Relaxed structures from a DFT study of these cases:
- a 2-atom Cu cluster on Si(100)-(2×1), with one H on each dimer atom
- a single Cu adatom on Si(100)-(2×1), with one H on each dimer atom
- a 3-atom Cu cluster on Si(100)-(2×1), with one H on each dimer atom
- a 4-atom Cu cluster on Si(100)-(2×1), with one H on each dimer atom
- a 5-atom Cu cluster on Si(100)-(2×1), with one H on each dimer atom
- a 6-atom Cu cluster on Si(100)-(2×1), with one H on each dimer atom

They can include metastable forms and reference structures, such as a clean host or a free molecule. Learned potentials proposed many of the starting structures, and made any amorphous part.

A slab (Cu4H24Si56), relaxed in r2SCAN+rVV10 with the first 32 atoms held:
84
Lattice="10.8715 0 0 0 10.8715 0 0 0 28.8" pbc="T T F"
H 0.804 0.807 2.006
H 6.238 0.805 2
H 1.911 1.913 2.006
H 7.349 1.916 2
H 3.522 3.525 2.006
H 8.956 3.523 2
H 4.629 4.631 2.006
H 10.066 4.633 2
H 0.802 6.241 2
H 6.24 6.243 2.006
H 7.347 7.349 2.006
H 1.913 7.351 2
H 3.52 8.959 2
H 8.958 8.961 2.006
H 4.631 10.069 2
H 10.064 10.067 2.006
Si -0.001 0.001 2.928
Si 5.434 0.001 2.928
Si 2.716 2.719 2.928
Si 8.152 2.719 2.928
Si -0.001 5.437 2.928
Si 5.434 5.437 2.928
Si 2.716 8.155 2.928
Si 8.152 8.155 2.928
Si 4.076 1.36 4.287
Si 9.511 1.36 4.287
Si 1.358 4.078 4.287
Si 6.793 4.078 4.287
Si 4.076 6.796 4.287
Si 9.511 6.796 4.287
Si 1.358 9.514 4.287
Si 6.793 9.514 4.287
Si 8.132 0.027 5.628
Si 5.446 2.701 5.643
Si 10.836 2.75 5.638
Si 2.71 5.446 5.64
Si 8.162 5.435 5.646
Si 0.023 8.123 5.632
Si 2.748 10.849 5.646
Si 5.416 8.168 5.655
Si 1.355 1.366 6.905
Si 9.507 9.509 6.892
Si 4.082 4.079 6.952
Si 6.782 6.791 6.968
Si 6.795 1.363 7.056
Si 9.497 4.094 7.067
Si 1.361 6.772 7.057
Si 4.084 9.508 7.092
Si 2.688 2.722 8.248
Si 8.139 8.207 8.246
Si 0.047 10.813 8.196
Si 5.462 5.387 8.316
Si 5.457 0.015 8.472
Si 8.133 2.743 8.474
Si 10.845 5.441 8.501
Si 2.727 8.106 8.456
Si 9.595 1.231 9.619
Si 3.974 1.401 9.685
Si 4.142 6.704 9.742
Si 9.437 6.907 9.701
Si 1.303 9.52 9.695
Si 1.418 3.992 9.789
Si 6.854 9.473 9.773
Cu 9.909 3.712 9.944
Si 6.758 4.084 9.877
Si 2.272 0.384 10.921
Si 4.782 3.222 10.914
Si 7.635 6.056 10.91
Si 10.397 8.635 10.946
Si 8.716 10.352 10.942
Si 0.556 2.061 10.955
Si 3.15 4.978 11.011
Si 5.878 7.703 10.986
Cu 8.53 4.15 11.808
Cu 9.058 1.84 11.874
Cu 6.791 2.605 11.944
H 2.683 0.003 12.307
H 10.78 8.243 12.336
H 8.502 0.085 12.353
H 0.007 2.181 12.397
H 5.157 2.727 12.377
H 2.781 5.351 12.408
H 8.061 5.679 12.393
H 5.488 8.091 12.375

A slab (Cu4H24Si56), relaxed in r2SCAN+rVV10 with the first 32 atoms held:
84
Lattice="10.8715 0 0 0 10.8715 0 0 0 28.8" pbc="T T F"
H 0.804 0.807 2.006
H 6.238 0.805 2
H 1.911 1.913 2.006
H 7.349 1.916 2
H 3.522 3.525 2.006
H 8.956 3.523 2
H 4.629 4.631 2.006
H 10.066 4.633 2
H 0.802 6.241 2
H 6.24 6.243 2.006
H 7.347 7.349 2.006
H 1.913 7.351 2
H 3.52 8.959 2
H 8.958 8.961 2.006
H 4.631 10.069 2
H 10.064 10.067 2.006
Si -0.001 0.001 2.928
Si 5.434 0.001 2.928
Si 2.716 2.719 2.928
Si 8.152 2.719 2.928
Si -0.001 5.437 2.928
Si 5.434 5.437 2.928
Si 2.716 8.155 2.928
Si 8.152 8.155 2.928
Si 4.076 1.36 4.287
Si 9.511 1.36 4.287
Si 1.358 4.078 4.287
Si 6.793 4.078 4.287
Si 4.076 6.796 4.287
Si 9.511 6.796 4.287
Si 1.358 9.514 4.287
Si 6.793 9.514 4.287
Si 8.13 0.024 5.643
Si 5.451 2.696 5.629
Si 10.846 2.74 5.645
Si 2.693 5.463 5.635
Si 0.002 8.147 5.638
Si 5.429 8.16 5.646
Si 2.758 10.839 5.642
Si 8.173 5.422 5.654
Si 1.373 1.358 6.906
Si 4.079 4.078 6.903
Si 9.493 9.513 6.941
Si 6.808 6.804 6.963
Si 6.774 1.358 7.063
Si 9.502 4.075 7.088
Si 1.344 6.811 7.051
Si 4.103 9.501 7.077
Si 0.018 0.002 8.219
Si 2.686 2.763 8.223
Si 5.448 5.396 8.238
Si 8.127 8.202 8.318
Si 8.123 2.702 8.469
Si 10.859 5.47 8.456
Si 2.74 8.135 8.473
Si 5.453 10.856 8.514
Si 9.615 1.318 9.668
Si 3.971 1.464 9.695
Si 1.41 4.058 9.701
Si 4.149 6.689 9.697
Si 9.443 6.873 9.738
Si 1.288 9.6 9.737
Si 6.737 4.138 9.759
Si 6.858 9.515 9.891
Cu 3.645 9.856 9.926
Si 0.435 2.32 10.916
Si 4.884 3.278 10.936
Si 3.181 4.965 10.947
Si 5.927 7.571 10.92
Si 8.868 10.34 10.892
Si 2.128 0.617 10.987
Si 7.688 5.912 10.99
Si 10.476 8.584 10.984
Cu 5.09 9.57 11.753
Cu 4.881 1.056 11.883
Cu 6.978 0.004 12.082
H 10.866 2.709 12.291
H 2.809 5.358 12.339
H 2.457 0.349 12.427
H 5.178 2.73 12.374
H 8.076 5.51 12.376
H 5.48 7.983 12.372
H 10.866 8.225 12.378
H 8.599 10.807 12.403

A slab (Cu4H24Si56), relaxed in r2SCAN+rVV10 with the first 32 atoms held:
84
Lattice="10.8715 0 0 0 10.8715 0 0 0 28.8" pbc="T T F"
H 0.804 0.807 2.006
H 6.238 0.805 2
H 1.911 1.913 2.006
H 7.349 1.916 2
H 3.522 3.525 2.006
H 8.956 3.523 2
H 4.629 4.631 2.006
H 10.066 4.633 2
H 0.802 6.241 2
H 6.24 6.243 2.006
H 7.347 7.349 2.006
H 1.913 7.351 2
H 3.52 8.959 2
H 8.958 8.961 2.006
H 4.631 10.069 2
H 10.064 10.067 2.006
Si -0.001 0.001 2.928
Si 5.434 0.001 2.928
Si 2.716 2.719 2.928
Si 8.152 2.719 2.928
Si -0.001 5.437 2.928
Si 5.434 5.437 2.928
Si 2.716 8.155 2.928
Si 8.152 8.155 2.928
Si 4.076 1.36 4.287
Si 9.511 1.36 4.287
Si 1.358 4.078 4.287
Si 6.793 4.078 4.287
Si 4.076 6.796 4.287
Si 9.511 6.796 4.287
Si 1.358 9.514 4.287
Si 6.793 9.514 4.287
Si 5.454 2.693 5.643
Si 2.698 5.449 5.643
Si 8.181 5.41 5.639
Si 0.017 8.137 5.641
Si 5.42 8.178 5.642
Si 2.726 10.867 5.639
Si 8.127 0.022 5.65
Si 10.848 2.743 5.65
Si 1.354 1.369 6.944
Si 4.073 4.062 6.929
Si 6.806 6.79 6.916
Si 9.513 9.515 6.931
Si 4.075 9.537 7.048
Si 6.783 1.358 7.088
Si 9.509 4.077 7.089
Si 1.352 6.79 7.061
Si 5.459 5.416 8.217
Si 8.178 8.127 8.245
Si 10.852 0.015 8.259
Si 2.721 2.715 8.278
Si 2.733 8.158 8.411
Si 8.129 2.728 8.484
Si 10.868 5.448 8.482
Si 5.419 10.869 8.486
Si 4.217 6.782 9.633
Si 9.562 1.315 9.739
Si 1.417 4.028 9.741
Si 6.723 4.171 9.74
Si 6.813 9.361 9.676
Si 1.319 9.567 9.692
Si 4.012 1.434 9.788
Si 9.434 6.849 9.76
Si 2.155 0.553 10.939
Si 3.251 4.973 10.866
Si 10.4 8.648 10.94
Si 8.678 10.323 10.863
Si 0.467 2.253 10.955
Si 4.936 3.256 10.969
Si 7.602 5.981 10.971
Si 5.875 7.66 11.151
Cu 3.512 7.131 11.86
Cu 2.188 9.143 11.871
Cu 6.657 9.899 11.972
H 2.921 5.544 12.301
H 8.035 5.531 12.328
H 8.165 10.63 12.338
H 2.386 0.068 12.385
H 0.1 2.609 12.357
H 5.288 2.933 12.381
H 10.806 8.36 12.363
Cu 4.525 9.134 12.425
H 5.342 10.537 12.714

A slab (Cu4H24Si56), relaxed in PBEsol with the first 32 atoms held:
84
Lattice="10.8715 0 0 0 10.8715 0 0 0 28.8" pbc="T T F"
H 0.804 0.807 2.006
H 6.238 0.805 2
H 1.911 1.913 2.006
H 7.349 1.916 2
H 3.522 3.525 2.006
H 8.956 3.523 2
H 4.629 4.631 2.006
H 10.066 4.633 2
H 0.802 6.241 2
H 6.24 6.243 2.006
H 7.347 7.349 2.006
H 1.913 7.351 2
H 3.52 8.959 2
H 8.958 8.961 2.006
H 4.631 10.069 2
H 10.064 10.067 2.006
Si -0.001 0.001 2.928
Si 5.434 0.001 2.928
Si 2.716 2.719 2.928
Si 8.152 2.719 2.928
Si -0.001 5.437 2.928
Si 5.434 5.437 2.928
Si 2.716 8.155 2.928
Si 8.152 8.155 2.928
Si 4.076 1.36 4.287
Si 9.511 1.36 4.287
Si 1.358 4.078 4.287
Si 6.793 4.078 4.287
Si 4.076 6.796 4.287
Si 9.511 6.796 4.287
Si 1.358 9.514 4.287
Si 6.793 9.514 4.287
Si 8.135 0.026 5.637
Si 5.459 2.702 5.637
Si 10.849 2.735 5.636
Si 2.702 5.449 5.632
Si 8.168 5.416 5.636
Si 0.011 8.14 5.632
Si 5.414 8.175 5.65
Si 2.737 10.852 5.651
Si 1.342 1.354 6.935
Si 4.077 4.073 6.925
Si 6.787 6.78 6.935
Si 9.506 9.516 6.925
Si 9.492 4.058 7.044
Si 1.347 6.785 7.037
Si 6.826 1.393 7.058
Si 4.082 9.521 7.083
Si 2.709 2.719 8.233
Si 8.152 8.147 8.233
Si 10.848 0.002 8.27
Si 5.434 5.415 8.268
Si 5.474 0.04 8.435
Si 10.843 5.409 8.417
Si 2.691 8.13 8.423
Si 8.164 2.731 8.501
Si 4.042 1.44 9.69
Si 4.085 6.714 9.692
Si 1.276 9.524 9.692
Si 6.874 9.479 9.69
Si 1.431 4.003 9.762
Si 9.436 6.869 9.763
Si 9.611 1.283 9.858
Si 6.716 4.179 9.855
Cu 10.176 4.742 10.634
Si 2.38 0.323 10.902
Si 0.778 2.056 10.906
Cu 7.695 2.266 10.867
Si 7.489 6.215 10.906
Si 5.757 7.818 10.902
Si 4.863 3.233 10.982
Si 3.182 4.954 10.966
Si 10.388 8.619 10.966
Si 8.667 10.3 10.982
Cu 9.766 2.714 11.961
Cu 8.151 4.334 11.965
H 5.387 8.214 12.305
H 2.777 10.825 12.305
H 5.148 2.852 12.41
H 2.784 5.361 12.359
H 10.796 8.222 12.359
H 8.285 10.585 12.41
H 0.432 2.324 12.462
H 7.755 5.87 12.463

A slab (Cu4H24Si56), relaxed in rev-vdW-DF2 with the first 32 atoms held:
84
Lattice="10.8715 0 0 0 10.8715 0 0 0 28.8" pbc="T T F"
H 0.804 0.807 2.006
H 6.238 0.805 2
H 1.911 1.913 2.006
H 7.349 1.916 2
H 3.522 3.525 2.006
H 8.956 3.523 2
H 4.629 4.631 2.006
H 10.066 4.633 2
H 0.802 6.241 2
H 6.24 6.243 2.006
H 7.347 7.349 2.006
H 1.913 7.351 2
H 3.52 8.959 2
H 8.958 8.961 2.006
H 4.631 10.069 2
H 10.064 10.067 2.006
Si -0.001 0.001 2.928
Si 5.434 0.001 2.928
Si 2.716 2.719 2.928
Si 8.152 2.719 2.928
Si -0.001 5.437 2.928
Si 5.434 5.437 2.928
Si 2.716 8.155 2.928
Si 8.152 8.155 2.928
Si 4.076 1.36 4.287
Si 9.511 1.36 4.287
Si 1.358 4.078 4.287
Si 6.793 4.078 4.287
Si 4.076 6.796 4.287
Si 9.511 6.796 4.287
Si 1.358 9.514 4.287
Si 6.793 9.514 4.287
Si 2.701 5.448 5.645
Si 0.009 8.139 5.645
Si 8.135 0.029 5.653
Si 5.462 2.702 5.653
Si 10.847 2.736 5.652
Si 8.169 5.414 5.652
Si 5.416 8.173 5.661
Si 2.735 10.854 5.661
Si 4.077 4.071 6.949
Si 9.505 9.515 6.949
Si 1.339 1.352 6.958
Si 6.785 6.777 6.958
Si 6.832 1.399 7.095
Si 9.494 4.061 7.078
Si 1.336 6.774 7.057
Si 4.085 9.523 7.1
Si 2.709 2.713 8.266
Si 5.431 5.415 8.302
Si 8.147 8.147 8.266
Si 10.848 10.87 8.303
Si 2.687 8.126 8.439
Si 5.477 0.043 8.47
Si 10.837 5.404 8.47
Si 8.171 2.737 8.565
Si 4.043 1.438 9.737
Si 4.073 6.719 9.727
Si 1.28 9.511 9.727
Si 6.872 9.481 9.738
Si 1.422 3.982 9.814
Si 9.415 6.86 9.814
Si 9.611 1.269 9.921
Si 6.702 4.179 9.919
Cu 10.206 4.772 10.783
Si 2.394 0.298 10.956
Si 0.775 2.03 10.983
Cu 7.689 2.26 11.001
Si 3.155 4.972 11.023
Si 7.463 6.212 10.983
Si 5.732 7.831 10.956
Si 10.406 8.593 11.023
Si 4.84 3.243 11.052
Si 8.676 10.277 11.053
Cu 9.777 2.713 12.122
Cu 8.151 4.345 12.127
H 5.341 8.244 12.347
H 2.807 10.779 12.347
H 2.754 5.392 12.41
H 10.825 8.191 12.41
H 0.482 2.289 12.543
H 5.11 2.853 12.478
H 7.72 5.92 12.544
H 8.286 10.547 12.478

A slab (Cu4H24Si56), relaxed in PBEsol with the first 32 atoms held:
84
Lattice="10.8715 0 0 0 10.8715 0 0 0 28.8" pbc="T T F"
H 0.804 0.807 2.006
H 6.238 0.805 2
H 1.911 1.913 2.006
H 7.349 1.916 2
H 3.522 3.525 2.006
H 8.956 3.523 2
H 4.629 4.631 2.006
H 10.066 4.633 2
H 0.802 6.241 2
H 6.24 6.243 2.006
H 7.347 7.349 2.006
H 1.913 7.351 2
H 3.52 8.959 2
H 8.958 8.961 2.006
H 4.631 10.069 2
H 10.064 10.067 2.006
Si -0.001 0.001 2.928
Si 5.434 0.001 2.928
Si 2.716 2.719 2.928
Si 8.152 2.719 2.928
Si -0.001 5.437 2.928
Si 5.434 5.437 2.928
Si 2.716 8.155 2.928
Si 8.152 8.155 2.928
Si 4.076 1.36 4.287
Si 9.511 1.36 4.287
Si 1.358 4.078 4.287
Si 6.793 4.078 4.287
Si 4.076 6.796 4.287
Si 9.511 6.796 4.287
Si 1.358 9.514 4.287
Si 6.793 9.514 4.287
Si 8.131 0.026 5.622
Si 5.441 2.702 5.637
Si 10.834 2.753 5.633
Si 2.712 5.445 5.635
Si 8.162 5.437 5.643
Si 0.025 8.121 5.626
Si 2.752 10.846 5.642
Si 5.416 8.168 5.653
Si 1.359 1.369 6.891
Si 4.083 4.081 6.949
Si 9.506 9.505 6.879
Si 6.785 1.357 7.043
Si 1.369 6.777 7.048
Si 6.781 6.792 6.967
Si 9.501 4.099 7.061
Si 4.083 9.505 7.089
Si 2.684 2.725 8.241
Si 8.139 8.212 8.241
Si 0.057 10.804 8.17
Si 5.469 5.38 8.314
Si 8.122 2.741 8.439
Si 5.452 0.01 8.463
Si 10.856 5.452 8.486
Si 2.731 8.104 8.453
Si 9.587 1.231 9.558
Si 3.965 1.396 9.669
Si 4.147 6.697 9.734
Si 9.448 6.915 9.687
Si 1.301 9.519 9.682
Si 1.416 3.999 9.779
Si 6.853 9.476 9.767
Cu 9.89 3.726 9.879
Si 6.769 4.072 9.864
Si 2.249 0.398 10.899
Si 0.528 2.063 10.906
Si 4.78 3.214 10.888
Si 7.644 6.053 10.88
Si 10.387 8.654 10.929
Si 8.72 10.374 10.907
Si 3.158 4.969 10.999
Si 5.89 7.692 10.968
Cu 9.069 1.827 11.834
Cu 8.527 4.141 11.774
Cu 6.794 2.587 11.873
H 2.645 0.032 12.305
H 8.529 0.169 12.329
H 10.767 8.268 12.334
H 10.79 2.155 12.362
H 5.182 2.703 12.361
H 2.793 5.339 12.41
H 8.09 5.662 12.375
H 5.513 8.068 12.376

A slab (Cu4H24Si56), relaxed in rev-vdW-DF2 with the first 32 atoms held:
84
Lattice="10.8715 0 0 0 10.8715 0 0 0 28.8" pbc="T T F"
H 0.804 0.807 2.006
H 6.238 0.805 2
H 1.911 1.913 2.006
H 7.349 1.916 2
H 3.522 3.525 2.006
H 8.956 3.523 2
H 4.629 4.631 2.006
H 10.066 4.633 2
H 0.802 6.241 2
H 6.24 6.243 2.006
H 7.347 7.349 2.006
H 1.913 7.351 2
H 3.52 8.959 2
H 8.958 8.961 2.006
H 4.631 10.069 2
H 10.064 10.067 2.006
Si -0.001 0.001 2.928
Si 5.434 0.001 2.928
Si 2.716 2.719 2.928
Si 8.152 2.719 2.928
Si -0.001 5.437 2.928
Si 5.434 5.437 2.928
Si 2.716 8.155 2.928
Si 8.152 8.155 2.928
Si 4.076 1.36 4.287
Si 9.511 1.36 4.287
Si 1.358 4.078 4.287
Si 6.793 4.078 4.287
Si 4.076 6.796 4.287
Si 9.511 6.796 4.287
Si 1.358 9.514 4.287
Si 6.793 9.514 4.287
Si 5.461 2.702 5.649
Si 10.851 2.733 5.649
Si 2.699 5.452 5.644
Si 0.008 8.147 5.649
Si 8.131 0.034 5.656
Si 8.173 5.41 5.654
Si 5.416 8.17 5.658
Si 2.736 10.85 5.661
Si 4.084 4.078 6.938
Si 1.344 1.352 6.956
Si 6.79 6.781 6.952
Si 9.511 9.535 6.955
Si 6.817 1.399 7.1
Si 9.505 4.055 7.082
Si 1.34 6.783 7.061
Si 4.077 9.508 7.099
Si 2.732 2.705 8.249
Si 10.856 0.018 8.321
Si 5.437 5.417 8.296
Si 8.153 8.153 8.255
Si 5.466 0.018 8.466
Si 10.858 5.406 8.47
Si 2.685 8.122 8.461
Si 8.177 2.738 8.553
Si 4.013 1.393 9.729
Si 4.092 6.712 9.733
Si 1.266 9.514 9.74
Si 6.862 9.457 9.728
Si 1.472 3.979 9.798
Si 9.416 6.856 9.8
Si 9.542 1.275 9.879
Si 6.745 4.155 9.855
Cu 10.34 4.816 10.805
Si 5.777 7.779 10.947
Si 2.312 0.338 10.968
Si 0.702 2.101 10.993
Si 4.875 3.202 10.972
Si 3.205 4.95 11.033
Si 7.499 6.129 10.973
Si 10.373 8.606 11.017
Si 8.649 10.289 11.029
Cu 9.489 2.63 11.881
Cu 7.101 2.794 11.947
H 5.388 8.195 12.339
H 5.359 2.743 12.395
Cu 8.583 4.676 12.415
H 2.817 5.331 12.433
H 10.781 8.206 12.407
H 8.244 10.595 12.442
H 2.736 10.833 12.36
H 0.322 2.369 12.488
H 7.698 6.044 12.585

A slab (Cu5H24Si56, net moment 1 μB), relaxed in r2SCAN+rVV10 with the first 32 atoms held:
85
Lattice="10.8715 0 0 0 10.8715 0 0 0 28.8" pbc="T T F"
H 0.804 0.807 2.006
H 6.238 0.805 2
H 1.911 1.913 2.006
H 7.349 1.916 2
H 3.522 3.525 2.006
H 8.956 3.523 2
H 4.629 4.631 2.006
H 10.066 4.633 2
H 0.802 6.241 2
H 6.24 6.243 2.006
H 7.347 7.349 2.006
H 1.913 7.351 2
H 3.52 8.959 2
H 8.958 8.961 2.006
H 4.631 10.069 2
H 10.064 10.067 2.006
Si -0.001 0.001 2.928
Si 5.434 0.001 2.928
Si 2.716 2.719 2.928
Si 8.152 2.719 2.928
Si -0.001 5.437 2.928
Si 5.434 5.437 2.928
Si 2.716 8.155 2.928
Si 8.152 8.155 2.928
Si 4.076 1.36 4.287
Si 9.511 1.36 4.287
Si 1.358 4.078 4.287
Si 6.793 4.078 4.287
Si 4.076 6.796 4.287
Si 9.511 6.796 4.287
Si 1.358 9.514 4.287
Si 6.793 9.514 4.287
Si 8.13 0.026 5.641
Si 5.445 2.712 5.639
Si 8.174 5.41 5.645
Si 0.019 8.137 5.646
Si 5.421 8.16 5.628
Si 2.735 10.862 5.643
Si 10.854 2.736 5.653
Si 2.698 5.457 5.651
Si 4.085 4.091 6.944
Si 6.789 6.783 6.919
Si 9.517 9.528 6.923
Si 1.389 1.387 6.951
Si 4.08 9.502 7.029
Si 6.777 1.368 7.05
Si 9.495 4.059 7.082
Si 1.354 6.795 7.078
Si 0.012 0.018 8.243
Si 8.166 8.138 8.217
Si 2.76 2.736 8.301
Si 5.439 5.447 8.275
Si 2.717 8.186 8.449
Si 5.413 10.868 8.412
Si 8.095 2.724 8.482
Si 10.864 5.421 8.467
Si 9.544 1.307 9.717
Si 4.006 1.353 9.734
Si 1.441 4.042 9.74
Si 4.119 6.763 9.71
Si 9.443 6.852 9.702
Si 6.863 9.471 9.667
Si 1.286 9.584 9.716
Si 6.694 4.146 9.796
Si 0.533 2.214 10.906
Si 5.942 7.652 10.892
Si 10.405 8.605 10.914
Si 8.71 10.301 10.895
Si 2.203 0.47 10.966
Si 3.145 5.069 11.003
Si 7.671 5.959 10.958
Si 4.91 3.499 11.281
Cu 5.117 1.292 11.726
Cu 5.868 9.9 11.808
Cu 9.201 2.353 11.889
Cu 6.989 3.211 12.191
Cu 7.369 0.855 12.258
H 10.87 2.618 12.333
H 2.676 5.543 12.338
H 5.549 8.229 12.302
H 10.755 8.249 12.319
H 2.527 0.132 12.385
H 8.047 5.68 12.379
H 8.518 10.537 12.459
H 5.659 4.215 12.572

A slab (Cu5H24Si56, net moment 1 μB), relaxed in r2SCAN+rVV10 with the first 32 atoms held:
85
Lattice="10.8715 0 0 0 10.8715 0 0 0 28.8" pbc="T T F"
H 0.804 0.807 2.006
H 6.238 0.805 2
H 1.911 1.913 2.006
H 7.349 1.916 2
H 3.522 3.525 2.006
H 8.956 3.523 2
H 4.629 4.631 2.006
H 10.066 4.633 2
H 0.802 6.241 2
H 6.24 6.243 2.006
H 7.347 7.349 2.006
H 1.913 7.351 2
H 3.52 8.959 2
H 8.958 8.961 2.006
H 4.631 10.069 2
H 10.064 10.067 2.006
Si -0.001 0.001 2.928
Si 5.434 0.001 2.928
Si 2.716 2.719 2.928
Si 8.152 2.719 2.928
Si -0.001 5.437 2.928
Si 5.434 5.437 2.928
Si 2.716 8.155 2.928
Si 8.152 8.155 2.928
Si 4.076 1.36 4.287
Si 9.511 1.36 4.287
Si 1.358 4.078 4.287
Si 6.793 4.078 4.287
Si 4.076 6.796 4.287
Si 9.511 6.796 4.287
Si 1.358 9.514 4.287
Si 6.793 9.514 4.287
Si 8.125 0.024 5.645
Si 10.852 2.74 5.645
Si 2.706 5.455 5.642
Si 0.004 8.141 5.628
Si 5.427 8.165 5.64
Si 2.744 10.848 5.642
Si 5.452 2.703 5.653
Si 8.171 5.419 5.652
Si 1.374 1.367 6.922
Si 9.501 9.511 6.922
Si 4.104 4.112 6.952
Si 1.344 6.801 7.032
Si 6.807 6.808 6.95
Si 6.775 1.345 7.086
Si 9.509 4.073 7.08
Si 4.084 9.496 7.057
Si 10.855 0.017 8.217
Si 2.739 2.729 8.241
Si 5.446 5.486 8.306
Si 8.165 8.163 8.28
Si 0.027 5.436 8.449
Si 2.709 8.133 8.415
Si 8.135 2.713 8.472
Si 5.443 10.815 8.485
Si 9.565 1.286 9.707
Si 4.023 1.393 9.724
Si 1.425 3.996 9.711
Si 6.753 4.167 9.745
Si 4.053 6.714 9.747
Si 9.481 6.841 9.716
Si 1.31 9.587 9.669
Si 6.864 9.412 9.807
Si 2.142 0.561 10.897
Si 0.448 2.249 10.914
Si 4.927 3.255 10.908
Si 10.371 8.662 10.899
Si 3.176 4.908 10.967
Si 7.784 5.867 11.008
Si 8.679 10.384 10.967
Si 6.216 7.63 11.296
Cu 4.009 7.869 11.717
Cu 1.746 8.616 11.817
Cu 5.084 1.066 11.895
Cu 5.938 9.727 12.173
H 0.096 2.608 12.32
H 5.335 2.728 12.339
H 8.261 5.394 12.341
H 0.087 8.273 12.307
Cu 3.578 10.115 12.258
H 2.835 5.23 12.386
H 8.412 10.768 12.388
H 2.393 0.39 12.463
H 6.939 8.391 12.572

A slab (Cu5H24Si56, net moment 1 μB), relaxed in r2SCAN+rVV10 with the first 32 atoms held:
85
Lattice="10.8715 0 0 0 10.8715 0 0 0 28.8" pbc="T T F"
H 0.804 0.807 2.006
H 6.238 0.805 2
H 1.911 1.913 2.006
H 7.349 1.916 2
H 3.522 3.525 2.006
H 8.956 3.523 2
H 4.629 4.631 2.006
H 10.066 4.633 2
H 0.802 6.241 2
H 6.24 6.243 2.006
H 7.347 7.349 2.006
H 1.913 7.351 2
H 3.52 8.959 2
H 8.958 8.961 2.006
H 4.631 10.069 2
H 10.064 10.067 2.006
Si -0.001 0.001 2.928
Si 5.434 0.001 2.928
Si 2.716 2.719 2.928
Si 8.152 2.719 2.928
Si -0.001 5.437 2.928
Si 5.434 5.437 2.928
Si 2.716 8.155 2.928
Si 8.152 8.155 2.928
Si 4.076 1.36 4.287
Si 9.511 1.36 4.287
Si 1.358 4.078 4.287
Si 6.793 4.078 4.287
Si 4.076 6.796 4.287
Si 9.511 6.796 4.287
Si 1.358 9.514 4.287
Si 6.793 9.514 4.287
Si 8.128 0.014 5.638
Si 5.447 2.695 5.638
Si 10.858 2.731 5.639
Si 8.164 5.425 5.639
Si 2.704 5.452 5.645
Si 0.014 8.142 5.645
Si 5.418 8.181 5.645
Si 2.743 10.857 5.645
Si 1.361 1.354 6.939
Si 4.061 4.053 6.941
Si 6.787 6.799 6.938
Si 9.487 9.5 6.941
Si 9.525 4.092 7.044
Si 6.761 1.328 7.052
Si 1.369 6.807 7.061
Si 4.117 9.556 7.075
Si 5.417 5.431 8.237
Si 10.865 10.856 8.238
Si 2.703 2.704 8.292
Si 8.137 8.141 8.291
Si 8.134 2.7 8.371
Si 0.012 5.45 8.427
Si 2.757 8.195 8.428
Si 5.448 0.016 8.556
Si 9.538 1.252 9.722
Si 1.399 4.054 9.709
Si 6.685 4.105 9.722
Si 9.487 6.837 9.708
Si 4.139 6.693 9.785
Si 1.254 9.577 9.786
Si 3.931 1.441 9.894
Si 6.875 9.369 9.894
Cu 7.409 1.976 10.494
Cu 3.381 8.819 10.642
Cu 5.801 0.368 10.928
Si 1.903 0.661 10.94
Si 0.302 2.386 10.935
Si 7.82 5.74 10.935
Si 6.094 7.341 10.939
Si 4.867 3.291 11.029
Si 3.131 4.977 10.998
Si 10.41 8.569 10.998
Si 8.724 10.305 11.03
Cu 5.38 9.192 12.023
Cu 3.754 10.818 12.023
H 10.759 2.767 12.317
H 8.201 5.325 12.317
H 2.694 5.437 12.351
H 10.87 8.131 12.351
H 2.223 0.384 12.488
H 5.214 3.071 12.462
H 5.819 7.662 12.488
H 8.505 10.651 12.462

A slab (Cu5H24Si56, net moment 1 μB), relaxed in r2SCAN+rVV10 with the first 32 atoms held:
85
Lattice="10.8715 0 0 0 10.8715 0 0 0 28.8" pbc="T T F"
H 0.804 0.807 2.006
H 6.238 0.805 2
H 1.911 1.913 2.006
H 7.349 1.916 2
H 3.522 3.525 2.006
H 8.956 3.523 2
H 4.629 4.631 2.006
H 10.066 4.633 2
H 0.802 6.241 2
H 6.24 6.243 2.006
H 7.347 7.349 2.006
H 1.913 7.351 2
H 3.52 8.959 2
H 8.958 8.961 2.006
H 4.631 10.069 2
H 10.064 10.067 2.006
Si -0.001 0.001 2.928
Si 5.434 0.001 2.928
Si 2.716 2.719 2.928
Si 8.152 2.719 2.928
Si -0.001 5.437 2.928
Si 5.434 5.437 2.928
Si 2.716 8.155 2.928
Si 8.152 8.155 2.928
Si 4.076 1.36 4.287
Si 9.511 1.36 4.287
Si 1.358 4.078 4.287
Si 6.793 4.078 4.287
Si 4.076 6.796 4.287
Si 9.511 6.796 4.287
Si 1.358 9.514 4.287
Si 6.793 9.514 4.287
Si 8.129 0.023 5.649
Si 5.457 2.696 5.649
Si 10.852 2.748 5.644
Si 8.181 5.419 5.644
Si 2.697 5.457 5.639
Si 0.019 8.136 5.639
Si 5.406 8.173 5.639
Si 2.735 10.844 5.639
Si 1.354 1.353 6.91
Si 4.069 4.074 6.927
Si 6.786 6.792 6.911
Si 9.507 9.507 6.928
Si 6.79 1.357 7.091
Si 9.524 4.091 7.094
Si 1.361 6.799 7.056
Si 4.059 9.497 7.078
Si 10.857 0.012 8.236
Si 2.715 2.697 8.231
Si 5.445 5.423 8.236
Si 8.13 8.154 8.231
Si 8.168 2.735 8.469
Si 0.03 5.469 8.485
Si 2.693 8.131 8.481
Si 5.409 10.847 8.465
Si 9.583 1.317 9.721
Si 3.991 1.395 9.718
Si 6.75 4.149 9.721
Si 6.828 9.43 9.718
Si 1.472 3.955 9.783
Si 4.189 6.673 9.8
Si 9.387 6.91 9.783
Si 1.235 9.627 9.799
Cu 0.517 5.958 10.766
Cu 2.321 7.759 10.778
Si 5.042 3.099 10.935
Si 8.533 10.48 10.935
Si 2.201 0.526 10.992
Si 0.491 2.211 10.99
Si 3.347 4.772 10.954
Si 7.643 5.928 10.99
Si 5.959 7.639 10.993
Si 10.207 8.785 10.954
H 8.129 0.013 12.314
H 5.446 2.694 12.314
H 2.6 0.131 12.381
H 0.099 2.61 12.373
H 8.041 5.535 12.374
H 5.562 8.038 12.381
Cu 2.235 6.058 12.5
Cu 0.622 7.674 12.501
H 3.299 4.893 12.599
H 10.332 8.744 12.599
Cu 2.865 8.299 13.039
